Relaxed surfaces of Ta3Ga2N (P4132)

Miller indices refer to the conventional cell with roughly a = 7.0 Å. A slab's termination, or an adsorbate's site, needn't be the most stable one. Unless it was free, the lattice is the bulk crystal's, which may come from another functional.

A (110) slab (24 Ga, 12 N and 36 Ta atoms), relaxed in PBEsol:
72
Lattice="6.95 0 0 0 9.8288 0 0 0 28.8597" pbc="T T F"
Ga 4.756 0.052 7.62
Ga 3.932 7.32 7.62
Ta 5.381 2.754 7.658
Ta 3.306 4.618 7.658
Ga 2.801 1.876 7.946
Ga 5.887 5.495 7.946
N 0.869 8.6 8.422
Ta 0.314 0.779 8.771
Ta 1.424 6.593 8.771
Ta 0.869 3.686 9.03
N 6.067 2.47 9.549
N 2.621 4.901 9.549
Ta 6.052 8.145 9.476
Ta 2.635 9.056 9.476
Ta 4.344 3.686 10.061
Ta 4.918 0.818 10.378
Ta 3.769 6.554 10.378
Ga 2.269 1.781 10.631
Ga 6.419 5.59 10.631
N 4.344 8.6 10.752
Ga 0.497 0.018 11.424
Ga 1.241 7.353 11.424
Ta 6.665 2.831 11.565
Ta 2.023 4.54 11.565
Ta 5.545 7.78 12.352
Ta 3.143 9.42 12.352
Ga 3.931 2.446 12.539
Ga 4.756 4.925 12.539
Ga 5.688 0.672 13.203
N 0.869 3.686 13.212
Ga 2.999 6.7 13.203
Ta 1.429 1.628 13.589
Ta 0.308 5.743 13.589
Ta 0.869 8.6 13.996
N 2.606 0.006 14.43
Ta 6.081 3.227 14.43
Ta 2.606 4.145 14.43
N 6.081 7.366 14.43
Ta 4.344 8.6 14.864
Ta 3.783 1.628 15.271
Ta 4.904 5.743 15.271
N 4.344 3.686 15.648
Ga 6.474 0.672 15.657
Ga 2.213 6.7 15.657
Ga 1.281 2.446 16.321
Ga 0.456 4.925 16.321
Ta 6.618 7.78 16.507
Ta 2.07 9.42 16.507
Ta 5.498 2.831 17.295
Ta 3.19 4.54 17.295
Ga 4.716 0.018 17.436
Ga 3.972 7.353 17.436
N 0.869 8.6 18.107
Ga 2.944 1.781 18.228
Ga 5.744 5.59 18.228
Ta 0.294 0.818 18.482
Ta 1.443 6.554 18.482
Ta 0.869 3.686 18.799
N 6.096 2.47 19.311
N 2.592 4.901 19.311
Ta 6.11 8.145 19.384
Ta 2.577 9.056 19.384
Ta 4.344 3.686 19.83
Ta 4.899 0.779 20.088
Ta 3.789 6.593 20.088
N 4.344 8.6 20.437
Ga 2.412 1.876 20.914
Ga 6.276 5.495 20.914
Ga 0.457 0.052 21.24
Ta 6.781 2.754 21.202
Ta 1.906 4.618 21.202
Ga 1.281 7.32 21.24

A (111) slab (24 Ga, 12 N and 36 Ta atoms), relaxed in PBEsol with the first 24 atoms held:
72
Lattice="9.8288 0 0 4.9144 8.512 0 0 0 26.4843" pbc="T T F"
Ga 9.829 5.675 11.463
N 4.914 2.837 11.786
Ta 10.612 2.837 11.786
Ta 6.98 6.415 11.786
Ta 11.894 7.772 11.786
Ga 0 0 12.109
Ga 2.457 0.641 12.562
Ga 8.045 1.807 12.562
Ga 4.241 6.063 12.562
Ta 5.306 1.193 13.152
Ta 3.294 3.32 13.152
Ta 6.143 3.999 13.152
N 11.057 3.547 13.792
Ta 8.992 4.225 13.792
N 7.372 5.675 13.792
Ta 11.503 5.675 13.792
Ta 8.992 7.124 13.792
N 11.057 7.803 13.792
Ta 10.22 1.645 14.431
Ta 6.143 7.35 14.431
Ta 13.123 8.029 14.431
Ga 3.13 1.03 15.022
Ga 7.372 2.196 15.022
Ga 4.241 5.286 15.022
Ga 0 0 7.469
Ta 7.033 0.747 7.932
Ta 2.044 2.048 7.932
Ta 5.666 5.717 7.932
Ga 4.914 2.837 8.082
N 9.829 5.675 8.089
Ga 4.206 0.351 8.334
Ga 7.421 3.467 8.334
Ga 3.115 4.694 8.334
Ta 10.329 4.05 9.153
Ta 8.172 6.054 9.153
Ta 10.985 6.92 9.153
Ta 9.014 1.478 9.731
Ta 13.871 7.067 9.731
Ta 6.602 8.479 9.731
N 7.409 0.036 9.814
N 1.241 2.078 9.814
N 6.093 6.398 9.814
Ta 6.137 1.667 10.438
Ta 3.29 2.364 10.438
Ta 5.317 4.481 10.438
Ga 8.034 3.843 10.941
Ga 12.312 5.036 10.941
Ga 9.14 8.144 10.941
Ga 4.914 2.837 15.425
Ta 5.703 0.034 15.778
Ta 2.092 3.556 15.778
Ta 6.948 4.922 15.778
N 0 0 15.869
Ga 9.829 5.675 16.135
Ga 9.148 3.247 16.514
Ga 12.271 6.299 16.514
Ga 8.067 7.478 16.514
Ta 8.153 0.366 17.276
Ta 1.155 1.268 17.276
Ta 5.435 6.878 17.276
Ta 4.015 1.464 17.67
Ta 6.554 2.745 17.67
Ta 4.175 4.303 17.67
N 6.044 0.74 17.879
N 2.533 2.907 17.879
N 6.166 4.865 17.879
Ta 11.06 4.406 18.31
Ta 8.114 5.243 18.31
Ta 10.312 7.376 18.31
Ga 9.021 2.613 18.927
Ga 12.884 6.506 18.927
Ga 7.581 7.905 18.927

A (221) slab (40 Ga, 20 N and 60 Ta atoms), relaxed in PBEsol with the first 40 atoms held:
120
Lattice="9.8288 0 0 4.9144 14.7431 0 0 0 26.7451" pbc="T T F"
Ta 6.98 3.033 11.241
Ga 7.372 5.879 11.242
Ta 11.057 12.844 11.215
Ta 4.077 9.663 11.45
N 6.143 9.01 11.635
Ta 10.22 6.57 11.66
Ga 4.241 2.906 12.083
Ta 5.698 14.334 12.214
N 9.829 14.334 12.214
Ga 9.156 11.018 12.345
N 11.057 4.914 12.793
Ta 5.306 7.354 12.768
Ta 8.992 4.262 12.978
Ta 6.143 1.08 13.213
Ga 12.286 8.045 13.186
Ta 11.894 10.891 13.188
Ga 12.959 13.554 13.242
Ta 3.294 5.306 13.347
Ga 4.914 11.691 13.297
Ta 3.294 0.427 13.398
Ta 1.674 2.867 13.373
N 7.372 2.867 13.373
Ga 9.829 8.785 13.448
Ta 6.143 4.653 13.532
Ga 8.045 6.923 13.503
Ta 6.98 9.585 13.557
Ga 7.372 12.432 13.559
Ta 8.992 1.472 13.767
N 1.229 0.819 13.952
Ta 10.22 13.123 13.977
Ga 4.241 9.459 14.4
N 4.914 6.143 14.531
Ta 10.612 6.143 14.531
Ga 4.241 2.827 14.662
N 11.057 11.467 15.11
Ta 5.306 13.906 15.085
Ta 8.992 10.814 15.295
Ta 6.98 2.7 15.505
Ta 6.143 7.633 15.53
Ga 12.286 14.597 15.503
Ga 9.039 4.426 7.616
N 6.089 6.491 8.242
Ta 10.088 8.967 8.338
Ga 3.013 0.576 8.441
Ga 7.365 9.661 8.435
Ga 3.007 8.501 8.512
N 2.552 4.464 8.628
Ta 4.132 5.857 8.556
Ga 9.837 13.349 8.578
Ta 1.229 2.873 8.666
Ta 7.023 12.555 8.689
Ta 8.11 6.922 8.764
Ga 4.894 10.472 8.783
Ga 12.418 13.986 8.799
Ta 8.135 2.023 8.887
Ta 6.581 4.541 8.853
Ta 10.999 6.159 8.865
Ta 11.903 11.103 9.003
N 6.141 2.484 9.229
Ta 4.154 3.133 9.24
Ta 0.431 0.045 9.412
Ga 9.174 11.127 9.694
N 9.861 7.729 9.922
Ta 5.679 7.823 9.88
Ga 9.165 4.448 10.109
Ta 5.387 0.798 10.393
N 6.139 13.094 10.494
Ta 13.921 12.424 10.608
Ga 2.489 1.475 10.841
Ga 3.116 7.096 10.835
Ta 2.103 4.378 10.873
Ta 11.054 9.261 10.945
Ga 4.891 5.164 11.037
Ta 8.211 13.5 11.023
Ga 8.025 0.321 11.143
Ga 9.837 2.207 11.119
Ta 8.202 8.618 11.061
N 12.28 11.042 11.061
Ta 6.588 11.051 11.056
Ga 9.864 3.51 15.605
Ga 8.055 5.409 15.607
Ga 4.895 0.582 15.731
Ta 3.294 6.976 15.716
N 7.371 9.425 15.685
Ta 11.507 9.423 15.688
Ta 13.111 11.857 15.677
Ta 6.14 11.212 15.801
Ta 2.111 1.324 15.876
Ga 2.49 4.246 15.941
Ga 8.036 13.382 15.903
Ta 9.01 8.036 16.145
N 11.06 7.387 16.248
Ta 5.343 4.935 16.279
Ga 9.154 1.285 16.645
N 4.932 12.733 16.821
Ta 10.587 12.636 16.867
Ga 4.268 9.34 17.078
N 6.141 3.253 17.435
Ta 10.322 5.665 17.402
Ta 4.089 2.613 17.595
Ta 7.012 9.403 17.742
Ta 8.203 3.752 17.94
Ta 6.103 14.281 17.869
Ta 6.587 1.225 17.97
Ga 7.477 6.523 17.983
Ga 9.807 10.006 17.956
Ta 13.02 13.554 17.968
N 2.561 1.227 18.14
Ta 1.192 2.824 18.111
Ga 4.917 7.11 18.149
Ta 11.908 7.918 18.056
Ta 9.048 14.593 18.2
Ga 12.281 10.815 18.317
Ga 7.913 11.996 18.262
Ga 3.09 5.205 18.393
Ta 5.18 11.501 18.412
N 11.013 13.99 18.479
N 9.901 4.323 18.843
Ta 5.738 4.58 18.937
Ga 9.055 1.102 19.146

A (211) slab (32 Ga, 16 N and 48 Ta atoms), relaxed in PBEsol:
96
Lattice="9.8288 0 0 0 12.0377 0 0 0 26.1875" pbc="T T F"
Ga 9.011 1.09 7.669
Ta 8.082 10.429 7.73
Ta 7.097 3.089 7.837
Ta 1.175 11.318 7.975
Ga 9.797 3.735 8.097
N 6.098 10.522 8.056
Ga 8.05 7.767 8.339
Ta 5.338 8.406 8.356
Ga 2.54 8.807 8.461
Ta 4.16 11.1 8.561
N 2.563 0.473 8.74
Ga 2.497 4.181 8.659
Ta 6.544 0.483 8.909
Ta 0.742 6.449 8.903
N 5.079 6.459 8.853
Ga 8.021 5.318 9.123
Ta 4.038 1.813 9.35
Ga 0.097 9.234 9.394
N 6.085 2.518 9.512
Ta 5.358 4.589 9.545
Ta 1.188 1.774 9.816
Ga 9.132 11.739 9.912
Ta 3.32 6.584 10.135
Ta 6.91 9.892 10.106
Ta 8.178 2.487 10.239
Ta 2.077 11.168 10.532
Ta 6.161 7.182 10.631
Ga 4.159 9.268 10.639
Ta 0.357 4.495 10.912
N 1.257 6.492 10.905
Ga 4.886 11.747 11.098
Ga 3.111 3.777 11.17
Ta 9.026 7.164 11.2
N 0.073 2.475 11.61
Ta 5.675 2.483 11.633
Ga 7.35 0.183 11.71
Ga 7.387 4.857 11.655
Ta 1.67 8.52 11.658
N 7.432 8.524 11.716
Ga 3.102 1.323 12.036
Ta 8.996 9.887 12.22
Ga 4.896 5.278 12.294
Ta 0.377 0.506 12.395
N 1.224 10.513 12.429
Ga 4.242 7.735 12.708
Ta 2.065 5.88 12.784
Ta 6.131 9.86 12.869
Ta 8.221 2.531 13.079
Ta 3.307 10.51 13.109
Ta 1.217 3.18 13.319
Ta 6.979 7.161 13.403
Ga 9.157 5.306 13.48
Ta 5.291 0.497 13.792
N 6.138 2.528 13.758
Ga 9.811 7.763 13.894
Ta 4.082 3.154 13.968
Ga 8.016 11.717 14.151
Ga 2.436 0.82 14.478
N 2.518 4.517 14.472
Ta 6.584 4.521 14.53
Ga 2.473 8.184 14.533
Ta 0.761 10.558 14.555
N 4.987 10.566 14.577
Ta 4.112 5.877 14.987
Ga 8.025 9.264 15.017
Ga 9.8 1.294 15.089
N 6.171 6.549 15.283
Ta 5.272 8.546 15.275
Ga 9.074 3.773 15.549
Ta 1.247 5.859 15.557
Ta 6.992 1.873 15.655
Ta 3.263 10.554 15.948
Ta 1.995 3.149 16.082
Ta 8.234 6.457 16.052
Ga 4.217 1.301 16.276
Ta 6.102 11.267 16.371
Ta 0.444 8.452 16.643
N 1.171 10.523 16.675
Ga 5.012 3.807 16.793
Ta 8.953 11.228 16.837
Ga 3.106 7.723 17.065
Ta 1.629 0.52 17.278
N 0.165 6.582 17.334
Ta 5.656 6.592 17.284
N 7.477 0.53 17.448
Ga 7.411 8.86 17.529
Ta 9.075 1.941 17.626
Ga 7.454 4.234 17.726
Ta 0.423 4.635 17.831
Ga 3.136 5.274 17.848
N 1.184 2.519 18.131
Ga 4.882 9.306 18.09
Ta 6.089 1.723 18.213
Ta 2.182 9.952 18.35
Ta 3.167 2.612 18.458
Ga 4.097 11.951 18.518

A (210) slab (32 Ga, 16 N and 48 Ta atoms), relaxed in PBEsol:
96
Lattice="6.95 0 0 0 15.5406 0 0 0 27.1186" pbc="T T F"
Ga 4.801 4.156 7.599
Ta 1.472 0.512 7.739
N 2.771 14.484 7.681
N 0.914 2.53 7.919
Ga 0.577 8.813 7.853
Ga 2.058 10.975 7.899
Ta 4.031 13.004 7.885
Ta 5.535 6.774 8.318
Ga 2.914 5.76 8.403
Ga 6.282 14.526 8.482
Ta 6.032 1.903 8.755
Ta 0.338 4.435 8.82
Ta 2.718 2.772 8.915
Ta 3.287 8.503 8.888
Ta 6.567 11.794 9.148
Ta 3.754 0.119 9.163
Ta 1.853 13.447 9.439
Ga 5.783 9.171 9.759
Ga 3.922 11.075 9.811
Ta 0.954 7.081 9.991
N 4.354 1.968 10.081
N 6.128 5.819 10.071
Ga 1.076 0.442 10.316
Ta 4.975 4.002 10.396
Ga 4.771 13.459 10.541
Ta 1.437 9.903 10.62
N 2.677 8.118 10.838
N 0.884 12.008 10.816
Ga 2.316 4.8 10.895
Ta 4.409 6.824 10.914
Ga 0.512 2.873 11.111
Ta 5.511 0.66 11.371
Ta 3.125 2.196 11.823
Ga 2.968 14.887 11.757
Ta 6.074 11.231 11.861
Ta 0.287 13.838 11.856
Ta 6.685 5.526 12.128
Ta 3.83 9.437 12.122
Ta 2.587 12.069 12.147
Ga 6.494 8.407 12.165
Ta 2.066 7.147 12.656
Ga 3.946 4.886 12.923
Ga 5.686 2.971 13.015
Ta 0.848 0.914 13.14
N 4.344 11.271 13.172
N 6.083 15.137 13.2
Ga 1.285 9.864 13.418
Ta 4.895 13.347 13.441
Ta 1.42 3.748 13.678
Ga 4.76 7.23 13.7
N 2.608 1.957 13.918
N 0.869 5.824 13.946
Ta 4.323 0.64 13.979
Ga 2.211 14.124 14.104
Ga 0.471 12.209 14.195
Ta 5.541 9.948 14.463
Ta 6.062 5.026 14.971
Ta 0.355 7.658 14.997
Ga 3.019 8.687 14.953
Ta 3.21 11.569 14.991
Ta 3.762 3.257 15.263
Ta 2.599 5.863 15.258
Ta 6.6 14.898 15.295
Ga 6.443 2.208 15.362
Ta 2.036 0.894 15.748
Ga 3.987 14.222 16.008
Ta 0.934 10.271 16.204
Ga 5.791 12.295 16.224
N 4.359 5.086 16.303
N 6.152 8.977 16.281
Ta 4.912 7.192 16.499
Ga 1.296 3.636 16.577
Ta 1.5 13.092 16.723
Ga 4.551 1.112 16.803
N 2.653 11.275 17.048
N 0.879 15.127 17.038
Ta 4.429 10.013 17.127
Ga 0.447 6.02 17.307
Ga 2.308 7.923 17.36
Ta 5.328 3.648 17.68
Ta 0.279 1.435 17.956
Ta 3.092 5.3 17.971
Ta 6.762 8.592 18.231
Ta 6.193 14.323 18.204
Ta 3.813 12.66 18.299
Ta 2.557 15.192 18.364
Ga 2.807 2.569 18.637
Ga 6.389 11.335 18.716
Ta 2.06 10.321 18.801
Ta 0.556 4.091 19.234
Ga 5.533 6.12 19.219
N 4.389 14.564 19.199
Ga 4.052 8.282 19.266
Ta 4.947 1.042 19.379
N 6.246 2.61 19.438
Ga 1.326 12.938 19.52

A (310) slab (40 Ga, 20 N and 60 Ta atoms), relaxed in PBEsol:
120
Lattice="6.95 0 0 0 21.9778 0 0 0 25.9943" pbc="T T F"
Ga 4.731 19.085 7.597
N 0.852 17.514 7.822
Ga 6.389 13.792 8.046
N 6.059 4.815 8.093
Ta 6.532 11.063 8.134
Ta 5.054 3.099 8.239
Ga 5.84 8.315 8.158
Ta 0.685 6.151 8.36
Ga 3.91 10.136 8.441
Ta 6.055 16.748 8.398
Ga 0.536 1.697 8.547
Ga 2.338 3.762 8.523
Ta 3.8 14.829 8.619
Ga 2.838 20.521 8.601
Ta 2.08 12.347 8.678
Ta 2.613 17.454 8.67
Ta 5.429 21.663 8.669
Ta 0.277 19.266 8.898
Ta 4.362 5.915 8.959
N 2.61 7.096 9.005
Ta 1.448 8.901 9.18
Ta 3.228 1.199 9.457
Ga 1.243 14.968 9.516
Ga 4.721 12.396 9.627
N 0.897 10.947 9.7
N 4.376 16.512 9.71
Ta 6.622 4.344 10.138
Ta 4.923 18.496 10.314
N 6.035 20.373 10.258
Ta 0.869 21.631 10.383
Ga 6.439 7.228 10.512
Ga 5.737 1.718 10.551
Ta 3.789 8.194 10.574
Ta 6.096 10.025 10.625
Ga 3.895 3.641 10.691
Ta 2.022 5.892 10.779
Ta 5.563 15.007 10.764
Ta 0.287 12.645 10.936
Ga 0.505 17.232 10.86
Ga 2.27 19.204 10.942
Ta 2.581 10.818 11.018
Ga 2.968 13.686 11.035
Ta 4.36 21.226 11.25
N 2.62 0.518 11.366
Ta 1.442 2.35 11.364
Ta 3.141 16.483 11.459
Ga 4.755 5.784 11.811
N 0.919 4.388 11.889
Ga 1.265 8.464 11.932
N 4.335 9.884 11.878
Ta 6.667 19.769 12.256
Ta 4.895 11.897 12.502
N 6.096 13.704 12.466
Ta 0.874 15.028 12.615
Ga 6.487 0.615 12.772
Ta 3.807 1.645 12.804
Ta 6.111 3.454 12.825
Ga 5.69 17.09 12.752
Ga 3.932 18.992 12.941
Ta 5.51 8.398 12.964
Ta 2.035 21.272 13.03
Ga 0.457 10.678 13.054
Ta 2.636 4.238 13.17
Ta 0.332 6.047 13.19
Ga 3.012 7.077 13.222
Ga 2.215 12.58 13.242
Ta 4.349 14.642 13.379
N 2.622 15.966 13.528
Ta 1.42 17.773 13.493
Ta 3.192 9.901 13.738
N 4.394 3.304 14.105
N 0.86 19.786 14.117
Ga 4.74 21.206 14.062
Ga 1.28 1.908 14.183
Ta 6.616 13.187 14.535
Ta 4.917 5.343 14.63
N 6.095 7.174 14.628
Ta 0.885 8.444 14.744
Ga 6.443 15.984 14.959
Ta 6.056 18.852 14.976
Ga 5.745 10.466 15.052
Ga 3.98 12.438 15.134
Ta 3.762 17.025 15.058
Ta 5.497 1.8 15.215
Ta 2.088 14.663 15.23
Ga 0.42 4.051 15.303
Ga 2.262 5.974 15.443
Ta 2.621 19.645 15.369
Ta 0.314 21.476 15.42
Ga 2.964 0.464 15.483
Ta 4.344 8.039 15.612
N 2.56 9.297 15.736
Ta 1.448 11.174 15.68
Ta 3.147 3.348 15.857
N 0.901 13.158 16.285
N 4.372 18.723 16.294
Ga 1.246 17.274 16.367
Ta 6.703 6.493 16.537
Ga 4.718 14.702 16.479
Ta 4.923 20.769 16.814
N 6.085 0.596 16.989
Ta 0.887 1.777 17.035
Ta 3.752 10.404 17.096
Ta 1.954 8.006 17.326
Ta 6.088 12.216 17.324
Ta 5.555 17.323 17.316
Ga 4.011 5.996 17.447
Ga 6.313 9.149 17.393
Ta 0.325 14.841 17.375
Ga 5.813 3.93 17.471
Ta 4.16 1.541 17.634
Ta 2.58 12.922 17.597
Ga 0.435 19.534 17.554
Ta 1.579 4.594 17.756
Ga 2.365 21.355 17.836
N 2.584 2.877 17.901
Ga 2.914 15.878 17.948
Ta 3.057 18.607 17.861
N 4.327 12.156 18.172
Ga 1.256 10.585 18.398
